Relaxed structures from a DFT study of interstitial H near the interface of amorphous SiO2 on amorphous InGaZnO4 (model 2)

They can include metastable forms and reference structures, such as a clean host or a free molecule. Learned potentials proposed many of the starting structures, and made any amorphous part.

A periodic cell (Ga20HIn20O150Si35Zn20, charge -1), relaxed in r2SCAN:
246
Lattice="11 0 0 0 11 0 0 0 26.7144" pbc="T T T"
In 8.366 5.838 0.095
In 0.023 9.063 0.076
Zn 8.99 1.155 0.192
O 6.977 1.475 0.158
O 3.507 9.097 0.158
O 7.201 4.003 0.514
Zn 10.67 3.541 0.619
O 6.701 7.01 0.751
O 6.831 9.6 0.943
O 9.752 10.56 0.977
Ga 2.578 10.57 1.125
Zn 2.659 7.612 1.262
O 9.749 7.807 1.273
Zn 6.064 0.367 1.427
O 9.458 2.42 1.716
Zn 2.311 2.607 1.713
O 3.947 6.279 1.684
O 1.455 9.223 1.833
O 4.241 0.065 1.867
O 0.957 4.108 2.026
O 1.637 0.893 2.139
O 9.044 5.343 2.079
In 8.506 9.204 2.264
Zn 10.53 0.752 2.38
Zn 10.7 6.54 2.352
In 7.846 3.437 2.555
In 5.708 6.688 2.59
O 3.542 3.375 2.897
O 1.477 6.874 2.941
O 6.538 1.885 3.198
In 2.829 5.281 3.19
O 7.459 7.633 3.463
Ga 4.493 10.288 3.545
O 8.875 10.786 3.537
O 6.714 5.051 3.615
Ga 1.609 8.618 3.664
In 0.039 3.621 3.837
Ga 8.469 5.971 3.833
O 3.507 8.763 3.764
O 6.304 10.177 3.757
Zn 4.75 2.364 3.99
O 0.027 1.618 4.09
Zn 1.85 0.88 4.253
Ga 7.332 0.654 4.442
O 9.09 4.074 4.384
O 4.428 6.299 4.412
O 10.048 6.744 4.399
O 3.809 0.644 4.586
O 0.899 10.04 4.64
O 1.493 4.737 5.036
Zn 10.076 0.095 5.118
Zn 6.859 8.686 5.111
Ga 5.697 5.143 5.304
O 4.495 3.688 5.491
Ga 3.711 7.734 5.487
O 8.651 1.359 5.614
O 1.784 7.818 5.581
O 1.962 1.995 5.977
O 5.042 8.999 6.048
O 6.233 0.969 6.102
Ga 2.715 3.661 6.073
In 0.221 6.372 6.103
O 6.647 6.715 6.091
O 8.273 9.577 6.106
In 8.962 3.244 6.412
O 6.961 4.201 6.418
Ga 1.109 9.53 6.501
In 4.383 0.109 6.629
O 10.954 10.984 6.931
O 3.96 6.665 7.042
O 9.508 5.314 7.071
Zn 7.82 0.38 7.279
H 4.02 1.866 7.329
Zn 6.058 2.642 7.25
Ga 7.705 5.78 7.309
O 2.702 9.947 7.339
Ga 0.818 1.54 7.366
O 10.854 8.337 7.427
O 10.749 3.016 7.511
Zn 5.595 7.686 7.509
Ga 9.04 8.834 7.561
O 2.725 4.17 7.827
O 7.987 2.24 8.121
O 1.009 6.108 8.158
O 8.195 7.391 8.337
Ga 2.93 5.965 8.371
Zn 10.94 4.541 8.659
O 5.129 10.979 8.662
Zn 3.372 2.602 8.763
O 8.364 10.105 8.787
O 1.721 1.467 8.979
O 5.439 2.986 9.062
O 7.149 5.248 9.055
Ga 0.63 7.794 9.202
In 3.688 9.502 9.156
O 5.389 8.215 9.291
O 2.555 7.656 9.531
Ga 8.607 2.646 9.786
Ga 8.671 6.163 9.814
Ga 5.652 4.597 9.928
O 4.067 5.586 9.861
O 0.491 9.536 10.006
Zn 9.849 10.57 9.995
O 10.011 1.496 10.114
O 9.452 4.367 10.148
O 10.305 7.037 10.222
In 7.057 8.966 10.244
In 5.222 1.192 10.375
Ga 0.758 1.983 10.44
O 3.616 2.53 10.769
O 1.055 3.802 10.818
O 3.53 10.533 10.986
O 7.389 2.084 11.1
Ga 3.742 7.021 11.134
O 7.868 7.121 11.184
O 6.099 10.528 11.407
O 8.764 9.731 11.501
Ga 2.785 3.896 11.591
In 1.6 10.087 11.671
O 5.908 4.697 11.76
Zn 10.582 4.654 11.88
O 0.943 1.075 12.027
O 5.261 7.763 12.027
O 2.969 5.657 12.249
In 9.671 7.93 12.218
O 2.694 8.245 12.218
In 7.669 0.371 12.432
Zn 6.947 3.333 12.638
O 10.781 6.277 12.834
In 6.718 6.369 12.785
In 4.422 9.609 12.757
Zn 1.483 7 13.114
O 0.31 9.059 13.254
O 2.692 3.35 13.368
O 6.219 1.792 13.501
O 8.111 4.691 13.507
O 10.389 3.445 13.601
O 2.461 10.483 13.748
In 1.017 2.079 13.814
O 8.202 7.551 13.833
O 9.02 0.719 13.85
In 3.503 5.032 14.23
O 5.579 10.436 14.249
Si 1.159 9.833 14.43
O 5.341 6.114 14.459
Si 9.212 4.072 14.557
Si 5.639 0.958 14.772
O 0.204 0.042 14.988
O 2.191 6.451 15.051
Si 9.563 10.975 15.141
O 4.191 1.528 15.254
O 8.975 9.495 15.335
O 8.337 3.013 15.429
Si 8.196 8.093 15.352
O 4.059 8.174 15.578
O 1.662 2.47 15.678
O 9.869 5.006 15.739
Si 5.334 7.181 15.71
O 1.474 8.881 15.692
O 6.631 8.102 15.804
Si 2.545 7.724 16.003
O 6.634 1.13 16.062
Si 3.176 2.409 16.121
O 3.888 3.979 16.156
O 9.232 0.779 16.498
Si 8.021 1.845 16.492
O 8.913 7.24 16.508
O 5.116 6.211 16.995
Si 9.41 5.822 17.065
Si 4.662 4.726 17.43
O 2.555 7.499 17.594
O 3.155 1.962 17.661
O 5.922 3.858 17.866
O 8.227 5.067 17.877
O 8.005 2.421 18.005
O 10.556 6.136 18.169
O 0.746 0.795 18.398
Si 7.411 3.827 18.51
O 3.643 4.81 18.655
Si 2.015 1.782 18.781
Si 2.579 7.917 19.155
O 1.398 3.195 19.267
O 9.857 9.791 19.255
O 2.997 9.455 19.413
Si 10.859 0.059 19.554
Si 10.859 6.553 19.712
O 1.129 7.545 19.741
O 2.892 1.083 19.955
O 3.643 7.044 19.984
O 7.381 3.888 20.122
Si 3.808 5.455 20.14
O 9.949 1.155 20.349
O 9.698 7.441 20.436
O 0.145 5.167 20.523
Si 2.569 10.597 20.497
Si 9.296 9.005 20.61
O 0.972 10.493 20.602
Si 1.272 4.002 20.668
O 5.275 5.268 20.715
O 2.673 4.743 21.035
O 7.707 9.065 20.983
Si 6.507 4.471 21.364
Si 9.403 0.616 21.788
O 0.996 2.879 21.794
O 9.837 10.005 21.83
O 7.779 0.566 21.866
O 3.217 10.463 21.939
O 5.871 3.276 22.241
O 7.358 5.497 22.244
Si 7.255 10.045 22.233
O 5.667 9.894 22.342
O 10.033 1.55 22.939
Si 4.397 10.628 23.012
Si 0.457 2.296 23.195
O 4.853 1.137 23.341
O 9.633 5.06 23.402
O 8.783 7.463 23.37
Si 8.258 5.928 23.521
Si 5.3 2.658 23.605
O 7.879 9.807 23.717
O 1.375 1.244 24.032
O 3.947 3.396 24.171
O 0.459 3.523 24.226
O 0.958 6.044 24.293
Si 8.875 8.715 24.402
O 3.854 9.951 24.36
Si 10.78 4.946 24.512
O 6.455 2.832 24.739
O 3.244 7.389 24.827
O 10.329 9.181 24.844
O 7.546 5.679 24.917
Si 2.076 6.416 25.407
Si 4.002 8.722 25.392
O 5.593 8.44 25.474
Si 1.201 1.293 25.664
Si 3.46 3.551 25.709
O 8.15 8.261 25.805
O 2.768 4.995 25.913
O 10.216 4.956 26.05
O 10.774 1.854 26.182
O 2.363 2.407 26.238
O 1.547 10.842 26.274
Si 6.361 2.921 26.366
O 1.315 7.186 26.605
Si 6.738 8.381 26.585
O 4.754 3.192 26.651

A periodic cell (Ga20HIn20O150Si35Zn20, net moment 1 μB), relaxed in r2SCAN:
246
Lattice="11 0 0 0 11 0 0 0 26.7144" pbc="T T T"
O 6.99 1.423 0.04
In 8.45 5.836 0.081
O 3.515 9.045 0.137
Zn 9.008 1.075 0.188
O 7.277 3.951 0.459
Zn 10.657 3.45 0.623
O 6.754 6.958 0.75
Zn 5.862 0.214 0.931
O 6.8 9.522 0.875
O 9.762 10.457 0.931
O 9.78 7.653 1.149
Ga 2.529 10.513 1.121
Zn 2.686 7.555 1.243
Zn 2.29 2.564 1.701
O 3.991 6.247 1.694
O 4.213 0.048 1.786
O 9.464 2.297 1.772
O 1.426 9.163 1.807
O 0.926 4.047 2.022
O 9.059 5.303 2.091
In 8.553 9.068 2.123
O 1.606 0.847 2.202
Zn 10.758 6.434 2.299
Zn 10.592 0.667 2.416
In 7.879 3.482 2.507
In 5.744 6.692 2.598
O 3.526 3.339 2.875
O 1.51 6.817 2.918
O 6.518 1.953 3.035
In 2.875 5.251 3.21
O 7.516 7.656 3.459
Ga 4.531 10.272 3.464
O 9.034 10.664 3.451
O 6.753 5.069 3.639
Ga 1.608 8.567 3.643
O 3.516 8.766 3.712
O 6.343 10.167 3.725
Ga 7.484 0.603 3.814
Ga 8.514 5.971 3.849
Zn 4.79 2.385 3.922
In 0.072 3.553 3.854
Zn 1.841 0.803 4.322
O 0.013 1.565 4.311
O 9.127 4.055 4.39
O 4.448 6.284 4.426
O 10.103 6.723 4.392
O 3.868 0.648 4.501
O 0.877 9.989 4.618
O 1.57 4.618 5.063
Zn 6.924 8.734 5.129
Zn 9.903 0.001 5.233
O 8.214 1.446 5.35
Ga 5.727 5.15 5.32
O 4.573 3.624 5.507
Ga 3.725 7.744 5.467
O 1.796 7.771 5.541
H 7.269 1.341 5.835
O 5.042 9.061 5.963
Ga 2.792 3.589 6.11
In 0.266 6.311 6.104
O 6.666 6.761 6.107
O 2.319 1.777 6.249
O 8.334 9.676 6.169
In 8.997 3.259 6.378
O 7.01 4.236 6.441
In 4.253 0.117 6.539
Ga 1.06 9.475 6.458
O 6.149 1.03 6.561
O 10.911 10.974 6.92
O 3.991 6.703 7.044
O 9.535 5.308 7.109
O 10.857 3.027 7.342
Ga 7.726 5.819 7.327
O 2.652 9.894 7.263
Ga 0.841 1.481 7.395
Zn 6.13 2.794 7.427
Zn 5.581 7.782 7.49
O 10.871 8.315 7.46
Zn 7.626 0.265 7.601
Ga 9.066 8.839 7.624
O 2.883 4.095 7.864
O 8.094 2.217 8.095
O 1.078 6.068 8.181
Ga 2.983 5.936 8.355
O 8.199 7.395 8.357
O 4.332 0.64 8.632
Zn 10.941 4.51 8.629
Zn 3.304 2.492 8.889
O 8.357 10.051 8.899
O 5.425 8.799 9.041
O 1.605 1.454 9.066
O 5.404 3.056 9.144
O 7.171 5.247 9.076
Ga 0.663 7.797 9.241
In 3.508 9.709 9.181
O 2.568 7.744 9.562
Ga 8.599 2.676 9.811
O 4.158 5.758 9.824
Ga 8.704 6.166 9.824
Ga 5.653 4.672 9.978
O 9.479 4.367 10.13
O 0.503 9.557 10.062
Zn 9.834 10.545 10.109
O 9.948 1.481 10.187
O 10.32 7.053 10.242
In 6.974 8.906 10.395
In 5.182 1.306 10.514
Ga 0.679 1.991 10.536
O 3.58 2.594 10.873
O 1.016 3.808 10.859
O 7.362 2.15 11.111
Ga 3.686 7.086 11.139
O 3.499 10.59 11.085
O 7.882 7.091 11.209
O 6.09 10.621 11.372
O 8.72 9.718 11.59
Ga 2.708 3.924 11.682
O 5.877 4.74 11.808
In 1.571 10.112 11.766
Zn 10.568 4.675 11.915
O 5.316 7.866 11.861
O 0.897 1.093 12.116
O 2.973 5.693 12.249
In 9.661 7.933 12.275
O 2.72 8.27 12.304
In 7.657 0.417 12.449
Zn 6.934 3.379 12.677
In 6.695 6.403 12.813
In 4.4 9.642 12.794
O 10.781 6.293 12.866
Zn 1.464 7.051 13.191
O 0.316 9.051 13.332
O 6.185 1.824 13.491
O 2.595 3.428 13.456
O 8.083 4.733 13.54
O 10.344 3.469 13.621
O 2.445 10.496 13.823
O 9.001 0.755 13.875
In 0.955 2.106 13.903
O 8.168 7.572 13.864
O 5.593 10.466 14.241
In 3.476 5.092 14.272
O 5.281 6.244 14.436
Si 1.143 9.858 14.511
Si 9.181 4.104 14.587
Si 5.617 0.991 14.774
O 0.175 0.075 15.021
O 2.176 6.516 15.092
Si 9.533 0 15.164
O 4.164 1.554 15.239
O 8.967 9.513 15.344
Si 8.174 8.12 15.384
O 8.307 3.043 15.451
O 4.031 8.252 15.646
Si 5.306 7.254 15.738
O 1.641 2.475 15.753
O 9.856 5.037 15.753
O 6.611 8.161 15.836
O 1.441 8.927 15.79
O 6.605 1.163 16.064
Si 3.171 2.428 16.144
Si 2.525 7.773 16.073
O 3.883 4.003 16.166
O 9.197 0.798 16.52
Si 7.992 1.87 16.51
O 8.887 7.261 16.535
O 5.104 6.235 16.982
Si 9.406 5.846 17.087
Si 4.653 4.756 17.442
O 2.551 7.5 17.65
O 3.191 1.97 17.681
O 5.917 3.897 17.877
O 8.235 5.082 17.903
O 7.979 2.436 18.021
O 10.572 6.154 18.167
O 0.767 0.789 18.396
Si 7.404 3.848 18.524
O 3.63 4.846 18.662
Si 2.032 1.782 18.785
Si 2.57 7.923 19.211
O 9.88 9.776 19.233
O 1.404 3.193 19.262
Si 10.864 0.057 19.543
O 2.991 9.461 19.454
Si 10.857 6.547 19.721
O 1.118 7.549 19.789
O 2.899 1.089 19.971
O 3.632 7.052 20.041
O 7.383 3.889 20.133
Si 3.799 5.461 20.16
O 9.928 1.143 20.325
O 9.675 7.425 20.421
O 0.14 5.154 20.522
Si 2.56 10.612 20.522
Si 9.287 8.994 20.575
O 0.962 10.519 20.621
Si 1.27 3.991 20.665
O 5.273 5.27 20.714
O 7.693 9.063 20.928
O 2.669 4.729 21.046
Si 6.487 4.45 21.363
Si 9.389 0.596 21.763
O 0.993 2.858 21.786
O 9.816 9.984 21.807
O 7.765 0.553 21.851
O 3.191 10.484 21.975
O 5.822 3.235 22.192
Si 7.239 10.027 22.186
O 7.331 5.446 22.281
O 5.649 9.875 22.297
O 10.035 1.51 22.924
Si 4.403 10.605 23.011
Si 0.46 2.249 23.174
O 8.794 7.418 23.334
O 4.886 1.096 23.384
O 9.624 5 23.415
Si 8.261 5.889 23.523
Si 5.296 2.635 23.578
O 7.855 9.76 23.672
O 1.379 1.197 24.02
O 3.936 3.352 24.158
O 0.462 3.457 24.23
O 0.954 5.98 24.285
Si 8.873 8.685 24.343
O 3.885 9.912 24.364
Si 10.782 4.878 24.509
O 6.471 2.869 24.681
O 3.222 7.343 24.784
O 10.33 9.154 24.782
O 7.57 5.682 24.937
Si 2.08 6.354 25.384
O 5.574 8.317 25.436
Si 3.992 8.656 25.364
Si 1.209 1.257 25.647
Si 3.477 3.506 25.701
O 8.157 8.246 25.761
O 2.785 4.95 25.913
O 10.246 4.881 26.058
O 10.781 1.794 26.193
O 2.379 2.357 26.243
Si 6.399 2.91 26.306
O 1.548 10.804 26.267
Si 6.736 8.284 26.521
O 4.789 3.15 26.624
O 1.336 7.133 26.589
In 0.047 8.982 26.707

A periodic cell (Ga20HIn20O150Si35Zn20, charge +1), relaxed in HSE06:
246
Lattice="11 0 0 0 11 0 0 0 26.7144" pbc="T T T"
O 1.306 6.963 0.047
O 3.547 9.117 0.133
In 10.973 9.133 0.1
Zn 8.941 1.131 0.217
O 6.916 1.344 0.159
O 7.182 3.846 0.536
Zn 10.639 3.435 0.578
O 6.678 6.826 0.702
O 6.824 9.396 0.909
Zn 5.84 0.024 0.954
O 9.721 10.582 1.013
Ga 2.526 10.576 1.144
Zn 2.748 7.661 1.241
O 9.884 7.893 1.393
Zn 0.008 6.323 1.64
Zn 2.289 2.632 1.716
O 3.961 6.306 1.748
O 4.213 0.03 1.848
O 9.445 2.391 1.753
O 1.498 9.169 1.814
O 0.898 4.151 1.936
O 9.09 5.365 1.98
O 1.607 0.904 2.163
In 8.538 9.24 2.263
Zn 10.507 0.788 2.481
In 7.896 3.461 2.612
In 5.754 6.673 2.586
O 1.359 6.781 3.008
O 3.38 3.391 3.055
In 2.864 5.362 3.275
O 7.493 7.662 3.388
O 6.589 2.09 3.451
Ga 4.535 10.267 3.528
O 8.887 10.861 3.53
O 6.806 5.11 3.608
Ga 1.57 8.542 3.642
Ga 8.58 6.049 3.676
In 0.158 3.648 3.811
O 3.49 8.765 3.764
O 6.34 10.22 3.804
Zn 4.753 2.435 4.018
O 0.129 1.681 4.238
Zn 1.883 0.838 4.303
O 9.257 4.217 4.357
O 4.479 6.3 4.433
O 3.85 0.645 4.541
Ga 7.335 0.713 4.455
O 0.892 9.992 4.61
O 9.835 6.984 4.746
O 1.527 4.705 5.134
H 9.42 7.833 5.073
Zn 6.905 8.688 5.104
Zn 10.041 10.996 5.161
Ga 5.789 5.171 5.309
Ga 3.722 7.758 5.485
O 4.587 3.702 5.596
O 1.777 7.767 5.56
O 8.648 1.339 5.682
O 8.668 9.168 5.816
O 5.079 9.03 5.971
O 6.641 6.736 6.143
Ga 2.786 3.659 6.15
O 6.212 0.98 6.279
O 2.33 1.865 6.254
In 0.302 6.34 6.251
In 9.078 3.291 6.375
O 7.103 4.242 6.355
In 4.359 0.069 6.543
Ga 1.117 9.489 6.473
O 0.026 10.982 6.904
O 9.588 5.317 7.133
O 3.943 6.738 7.057
O 2.736 9.878 7.245
Zn 6.153 2.772 7.259
Ga 7.774 5.817 7.308
Zn 7.899 0.58 7.393
Ga 0.884 1.512 7.399
O 10.883 3.041 7.42
Zn 5.575 7.743 7.513
O 10.937 8.326 7.494
Ga 9.092 8.825 7.543
O 2.843 4.146 7.903
O 8.059 2.407 8.141
O 1.078 6.081 8.268
O 8.231 7.412 8.341
Ga 2.98 5.977 8.395
O 4.399 0.64 8.599
O 8.423 10.187 8.597
Zn 0.007 4.482 8.738
Zn 3.317 2.52 8.878
O 5.404 3.091 9.004
O 7.174 5.285 9.04
O 5.421 8.788 9.042
O 1.639 1.462 9.079
In 3.531 9.728 9.183
Ga 0.653 7.838 9.279
O 2.56 7.779 9.586
Ga 8.596 2.735 9.844
O 4.186 5.803 9.82
Ga 8.692 6.202 9.814
Ga 5.656 4.674 9.917
Zn 9.764 10.562 9.982
O 0.45 9.589 10.068
O 9.927 1.504 10.168
O 9.467 4.41 10.175
O 10.296 7.095 10.254
In 5.274 1.38 10.414
Ga 0.662 1.971 10.524
In 6.872 8.881 10.453
O 3.688 2.658 10.845
O 1.012 3.795 10.836
O 7.338 2.158 11.103
O 3.437 10.56 11.067
Ga 3.668 7.088 11.16
O 7.843 7.095 11.201
O 6.038 10.667 11.319
O 8.633 9.717 11.457
Ga 2.707 3.901 11.668
O 5.921 4.746 11.744
In 1.525 10.112 11.752
Zn 10.555 4.669 11.943
O 5.293 7.894 11.869
O 0.892 1.104 12.109
O 2.976 5.668 12.236
In 9.623 7.952 12.24
O 2.688 8.254 12.319
In 7.597 0.403 12.429
Zn 6.893 3.382 12.694
O 10.746 6.314 12.842
In 6.677 6.388 12.808
In 4.322 9.66 12.787
Zn 1.429 7.042 13.199
O 0.264 9.068 13.288
O 2.559 3.42 13.434
O 6.175 1.814 13.491
O 10.309 3.441 13.613
O 8.049 4.713 13.58
O 8.136 7.583 13.827
O 2.396 10.487 13.8
O 8.94 0.625 13.855
In 0.93 2.098 13.898
O 5.548 10.465 14.191
In 3.434 5.069 14.272
O 5.245 6.212 14.407
Si 1.097 9.844 14.484
Si 9.154 4.062 14.601
Si 5.587 0.975 14.759
O 0.135 0.052 15.008
O 2.148 6.489 15.075
O 4.14 1.544 15.222
Si 9.497 10.929 15.163
O 8.296 2.973 15.44
Si 8.143 8.07 15.371
O 8.987 9.429 15.382
O 3.999 8.222 15.612
O 1.624 2.454 15.732
Si 5.271 7.226 15.709
O 1.407 8.89 15.738
O 9.848 4.964 15.773
O 6.574 8.134 15.794
O 6.569 1.115 16.048
Si 2.496 7.751 16.047
Si 3.147 2.405 16.137
O 3.848 3.981 16.156
O 9.15 0.732 16.507
Si 7.957 1.809 16.5
O 8.8 7.155 16.503
O 5.065 6.21 16.95
Si 9.386 5.786 17.095
Si 4.642 4.729 17.421
O 2.521 7.485 17.62
O 3.159 1.939 17.667
O 5.923 3.878 17.803
O 8.259 5.002 17.943
O 7.939 2.366 18.01
O 10.546 6.162 18.155
O 0.747 0.77 18.414
Si 7.379 3.783 18.509
O 3.657 4.798 18.668
Si 2.02 1.752 18.788
Si 2.568 7.891 19.184
O 1.403 3.161 19.275
O 9.874 9.76 19.259
O 2.977 9.429 19.424
Si 10.858 0.036 19.567
Si 10.851 6.526 19.71
O 1.132 7.495 19.78
O 2.901 1.052 19.956
O 3.652 7.026 19.991
O 7.298 3.8 20.111
Si 3.79 5.438 20.156
O 9.924 1.114 20.358
O 9.697 7.412 20.438
O 0.109 5.122 20.495
Si 2.564 10.575 20.499
Si 9.303 8.973 20.601
O 0.969 10.492 20.627
Si 1.25 3.979 20.66
O 5.231 5.226 20.777
O 2.634 4.742 21.031
O 7.716 9.023 20.971
Si 6.477 4.414 21.36
Si 9.396 0.568 21.796
O 0.983 2.871 21.807
O 9.83 9.961 21.836
O 7.779 0.503 21.921
O 3.224 10.431 21.936
O 7.391 5.442 22.17
Si 7.269 9.971 22.236
O 5.879 3.231 22.278
O 5.681 9.819 22.333
O 10.031 1.506 22.942
Si 4.415 10.556 22.986
Si 0.449 2.253 23.186
O 4.877 1.052 23.359
O 9.628 4.957 23.4
O 8.835 7.358 23.369
Si 8.261 5.84 23.46
Si 5.301 2.575 23.608
O 7.869 9.68 23.727
O 1.358 1.194 24.034
O 3.94 3.29 24.184
O 0.461 3.457 24.256
O 3.877 9.856 24.329
O 0.933 5.983 24.367
Si 8.887 8.606 24.394
Si 10.764 4.872 24.511
O 6.43 2.741 24.771
O 7.483 5.564 24.819
O 3.167 7.333 24.921
O 10.316 9.111 24.877
Si 3.999 8.653 25.377
Si 2.058 6.297 25.481
O 5.578 8.3 25.46
Si 1.163 1.246 25.651
Si 3.448 3.446 25.706
O 8.171 8.085 25.791
O 2.793 4.896 25.932
O 10.177 4.895 26.051
O 10.732 1.788 26.173
O 2.33 2.336 26.257
O 1.499 10.8 26.291
Si 6.313 2.795 26.384
Si 6.748 8.186 26.535
O 4.716 3.071 26.683
In 8.249 5.615 26.699

A periodic cell (Ga20HIn20O150Si35Zn20, charge -1), relaxed in HSE06:
246
Lattice="11 0 0 0 11 0 0 0 26.7144" pbc="T T T"
O 6.919 1.36 0.064
In 8.326 5.655 0.093
In 0.013 9.008 0.091
O 3.554 9.078 0.115
Zn 8.973 1.079 0.17
O 7.192 3.865 0.498
Zn 10.636 3.458 0.62
O 6.739 6.884 0.701
O 6.828 9.447 0.911
Zn 5.875 0.099 0.982
O 9.739 10.508 0.961
Ga 2.543 10.572 1.085
Zn 2.759 7.584 1.23
O 9.848 7.798 1.379
O 9.408 2.336 1.677
O 4.072 6.272 1.714
O 4.214 0.038 1.811
Zn 2.234 2.666 1.751
O 1.469 9.226 1.779
O 0.874 4.139 2.008
O 1.59 0.91 2.096
O 8.972 5.287 2.098
Zn 10.831 6.369 2.209
In 8.54 9.188 2.268
Zn 10.518 0.8 2.409
In 7.862 3.419 2.592
In 5.831 6.664 2.601
O 1.619 6.883 2.841
O 3.476 3.381 2.967
In 2.944 5.33 3.247
O 6.569 1.973 3.339
O 7.495 7.679 3.443
Ga 4.544 10.299 3.504
O 8.957 10.822 3.512
Ga 1.633 8.617 3.589
O 6.706 5.046 3.655
O 3.515 8.803 3.733
O 6.335 10.199 3.791
In 0.07 3.825 3.92
Zn 4.793 2.428 3.99
Ga 8.58 5.866 4.001
Zn 1.888 0.857 4.165
O 0.194 1.778 4.217
O 10.507 6.047 4.221
Ga 7.374 0.647 4.378
O 9.05 3.871 4.382
O 3.808 0.674 4.488
O 4.436 6.309 4.459
O 0.907 10.048 4.573
Zn 10.136 0.223 5.102
Zn 6.824 8.631 5.132
O 1.676 4.645 5.159
Ga 5.74 5.155 5.337
H 8.456 6.511 5.457
O 1.73 7.822 5.496
Ga 3.685 7.765 5.46
O 4.599 3.653 5.602
O 8.578 1.285 5.659
O 4.973 9.064 5.994
In 0.339 6.285 6.138
O 8.232 9.536 6.12
Ga 2.834 3.612 6.198
O 6.103 0.992 6.298
O 6.395 6.705 6.295
O 2.442 1.802 6.416
In 9 3.193 6.414
O 7.076 4.226 6.406
Ga 1.075 9.492 6.428
In 4.228 0.14 6.533
O 10.991 10.987 6.889
O 3.765 6.806 7.079
O 9.615 5.252 7.154
Ga 7.778 5.836 7.218
Zn 7.769 0.334 7.262
Zn 6.146 2.723 7.278
O 2.643 9.918 7.291
Ga 0.904 1.468 7.441
O 10.867 2.969 7.402
O 10.867 8.331 7.439
Zn 5.414 7.763 7.562
Ga 9.04 8.829 7.558
O 2.84 4.122 7.955
O 8.033 2.239 8.147
O 1.037 6.087 8.226
O 8.245 7.371 8.312
Ga 2.927 5.952 8.416
O 4.376 0.627 8.643
Zn 10.893 4.505 8.606
O 8.345 10.093 8.791
Zn 3.3 2.48 8.907
O 5.406 3.086 9.03
O 7.194 5.255 9.025
O 1.613 1.426 9.143
O 5.365 8.757 9.123
Ga 0.62 7.817 9.235
In 3.494 9.729 9.19
O 2.518 7.763 9.615
Ga 8.582 2.7 9.812
O 4.174 5.801 9.824
Ga 8.671 6.182 9.787
Ga 5.666 4.692 9.894
Zn 9.793 10.577 10.019
O 0.443 9.562 10.073
O 9.92 1.502 10.231
O 9.468 4.378 10.163
O 10.285 7.069 10.249
In 7.015 8.995 10.29
In 5.302 1.379 10.406
Ga 0.651 1.978 10.573
O 3.693 2.619 10.883
O 1.029 3.767 10.941
O 7.345 2.162 11.119
O 3.432 10.542 11.092
Ga 3.656 7.092 11.158
O 7.833 7.154 11.154
O 6.074 10.658 11.313
O 8.692 9.748 11.54
Ga 2.737 3.878 11.7
O 5.931 4.765 11.736
In 1.525 10.086 11.762
Zn 10.549 4.675 11.916
O 5.248 7.869 11.922
O 0.883 1.075 12.148
O 2.975 5.659 12.25
In 9.623 7.947 12.22
O 2.663 8.245 12.335
In 7.62 0.414 12.436
Zn 6.909 3.404 12.677
In 6.656 6.441 12.753
In 4.355 9.648 12.766
O 10.727 6.307 12.852
Zn 1.415 7.03 13.19
O 0.26 9.062 13.317
O 6.196 1.839 13.509
O 2.622 3.405 13.481
O 10.332 3.44 13.636
O 8.066 4.715 13.584
O 8.133 7.58 13.825
O 2.405 10.481 13.827
O 8.92 0.663 13.906
In 0.96 2.107 13.906
O 5.555 10.481 14.193
In 3.465 5.091 14.265
O 5.276 6.207 14.425
Si 1.101 9.844 14.496
Si 9.17 4.069 14.601
Si 5.605 0.989 14.759
O 0.136 0.048 15.035
O 2.155 6.484 15.088
O 4.161 1.555 15.239
Si 9.501 10.939 15.185
Si 8.144 8.078 15.359
O 8.984 9.438 15.391
O 8.321 2.998 15.48
O 4.009 8.221 15.612
Si 5.288 7.234 15.709
O 1.64 2.453 15.756
O 9.869 4.984 15.771
O 6.579 8.158 15.798
O 1.411 8.89 15.759
Si 2.505 7.753 16.044
O 6.582 1.13 16.061
Si 3.169 2.425 16.14
O 3.871 4 16.168
O 9.156 0.734 16.54
Si 7.969 1.821 16.516
O 8.793 7.164 16.502
O 5.095 6.231 16.965
Si 9.399 5.803 17.086
Si 4.66 4.751 17.429
O 2.545 7.491 17.621
O 3.197 1.966 17.677
O 5.936 3.903 17.837
O 8.286 5.01 17.947
O 7.938 2.377 18.032
O 10.558 6.195 18.145
O 0.783 0.796 18.406
Si 7.398 3.804 18.527
O 3.668 4.837 18.671
Si 2.052 1.78 18.789
Si 2.582 7.921 19.175
O 9.899 9.787 19.239
O 1.435 3.192 19.269
O 2.995 9.461 19.401
Si 10.886 0.061 19.552
Si 10.866 6.56 19.698
O 1.14 7.54 19.766
O 2.924 1.077 19.963
O 3.655 7.063 20.003
O 7.336 3.852 20.131
Si 3.814 5.476 20.158
O 9.955 1.147 20.329
O 9.709 7.444 20.423
O 0.143 5.158 20.478
Si 2.587 10.594 20.496
Si 9.32 9.008 20.585
O 0.992 10.512 20.612
Si 1.278 4.01 20.656
O 5.271 5.288 20.748
O 7.733 9.067 20.949
O 2.665 4.768 21.033
Si 6.488 4.455 21.373
Si 9.418 0.61 21.769
O 0.997 2.896 21.786
O 9.854 10.003 21.806
O 7.799 0.55 21.867
O 3.247 10.417 21.926
O 5.834 3.26 22.228
O 7.372 5.455 22.241
Si 7.294 10.022 22.219
O 5.707 9.873 22.32
O 10.045 1.547 22.913
Si 4.432 10.589 22.987
Si 0.465 2.291 23.178
O 4.854 1.103 23.314
O 9.641 5.021 23.406
O 8.797 7.416 23.352
Si 8.269 5.887 23.515
Si 5.276 2.626 23.584
O 7.921 9.762 23.696
O 1.38 1.234 24.004
O 3.923 3.347 24.154
O 0.466 3.499 24.226
O 0.954 6.011 24.306
O 3.924 9.903 24.338
Si 8.909 8.662 24.386
Si 10.781 4.913 24.52
O 6.431 2.799 24.71
O 3.245 7.357 24.785
O 10.36 9.115 24.844
O 7.55 5.632 24.901
Si 2.091 6.386 25.395
O 5.615 8.33 25.442
Si 4.033 8.662 25.358
Si 1.194 1.281 25.636
Si 3.447 3.514 25.69
O 8.193 8.201 25.784
O 2.806 4.977 25.894
O 10.757 1.807 26.145
O 10.211 4.908 26.053
O 2.328 2.408 26.225
O 1.57 10.835 26.227
Si 6.33 2.831 26.335
Si 6.773 8.239 26.537
O 4.732 3.116 26.626
O 1.363 7.151 26.606
